Relaxed surfaces of SICs3 (Cmcm)

Miller indices refer to the conventional cell with roughly a = 5.2 Å, b = 16.5 Å, c = 12.4 Å. A slab's termination, or an adsorbate's site, needn't be the most stable one. Unless it was free, the lattice is the bulk crystal's, which may come from another functional.

A (130) slab (18 Cs, 6 I and 6 S atoms), relaxed in r2SCAN:
30
Lattice="11.1683 0 0 0 12.6538 0 0 0 25.6681" pbc="T T F"
Cs 6.837 3.163 7.961
I 2.835 3.163 8.356
Cs 10.977 0.62 9.107
Cs 10.977 5.707 9.107
S 7.765 0.17 9.238
S 7.765 6.157 9.238
Cs 8.603 9.49 9.427
Cs 4.456 6.726 9.495
Cs 4.456 12.254 9.495
I 1.364 9.49 9.729
Cs 3.4 3.163 12.198
I 10.749 3.163 12.193
Cs 7.579 0.683 12.512
Cs 7.579 5.644 12.512
S 4.281 0 12.834
S 4.281 6.327 12.834
Cs 0.982 7.01 13.156
Cs 0.982 11.971 13.156
Cs 5.162 9.49 13.47
I 8.981 9.49 13.475
I 7.197 3.163 15.94
Cs 4.106 0.399 16.174
Cs 11.127 3.163 16.241
Cs 4.106 5.927 16.174
S 0.797 6.497 16.43
S 0.797 12.484 16.43
Cs 8.753 6.947 16.561
Cs 8.753 12.034 16.561
I 5.727 9.49 17.312
Cs 1.724 9.49 17.707

A (011) slab (18 Cs, 6 I and 6 S atoms), relaxed in r2SCAN with the first 10 atoms held:
30
Lattice="5.0637 0 0 0 20.6948 0 0 0 29.9898" pbc="T T F"
Cs 2.532 3.847 13.196
Cs 0 8.075 13.203
Cs 0 13.481 14.12
I 2.532 0.042 14.992
S 0 5.22 14.995
I 2.532 10.398 14.998
S 2.532 15.568 14.995
Cs 0 17.655 15.87
Cs 0 2.366 16.787
Cs 2.532 6.594 16.793
Cs 2.532 1.42 8.202
Cs 0 17.572 8.397
Cs 2.532 6.746 9.098
S 2.532 19.3 9.74
S 0 8.681 9.943
I 0 3.436 9.986
Cs 2.532 10.929 9.987
I 0 14.191 10.156
Cs 2.532 16.458 11.825
Cs 0 20.57 11.843
Cs 0 10.565 18.147
Cs 2.532 14.677 18.165
I 0 16.945 19.834
S 0 1.76 20.046
I 0 7.005 20.004
Cs 2.532 20.206 20.002
S 2.532 11.836 20.25
Cs 2.532 3.695 20.892
Cs 0 13.564 21.593
Cs 2.532 9.021 21.788

A (001) slab (6 Cs, 2 I and 2 S atoms), relaxed in r2SCAN with the first 5 atoms held:
10
Lattice="5.0637 0 0 2.5318 8.1877 0 0 0 26.4539" pbc="T T F"
Cs 2.532 2.186 10.77
S 0 0 11.353
Cs 5.064 6.001 11.937
Cs 5.064 1.163 14.517
I 2.532 4.099 14.517
Cs 2.532 7.072 8.266
I 5.064 4.282 8.458
Cs 5.064 5.991 17.063
S 2.532 8.135 17.64
Cs 2.532 1.836 18.48

A (010) slab (12 Cs, 4 I and 4 S atoms), relaxed in r2SCAN:
20
Lattice="5.0637 0 0 0 12.6538 0 0 0 32.7663" pbc="T T F"
I 0 9.49 8.775
Cs 0 0.354 10.057
Cs 0 5.973 10.057
Cs 2.532 9.49 11.498
S 2.532 0.185 12.281
S 2.532 6.142 12.281
Cs 2.532 3.163 13.716
Cs 0 6.781 14.434
Cs 0 12.199 14.434
I 2.532 9.49 16.084
I 0 3.163 16.682
Cs 2.532 0.455 18.332
Cs 2.532 5.872 18.332
Cs 0 9.49 19.05
S 0 6.512 20.485
S 0 12.468 20.485
Cs 0 3.163 21.268
Cs 2.532 6.681 22.71
Cs 2.532 12.299 22.71
I 2.532 3.163 23.992
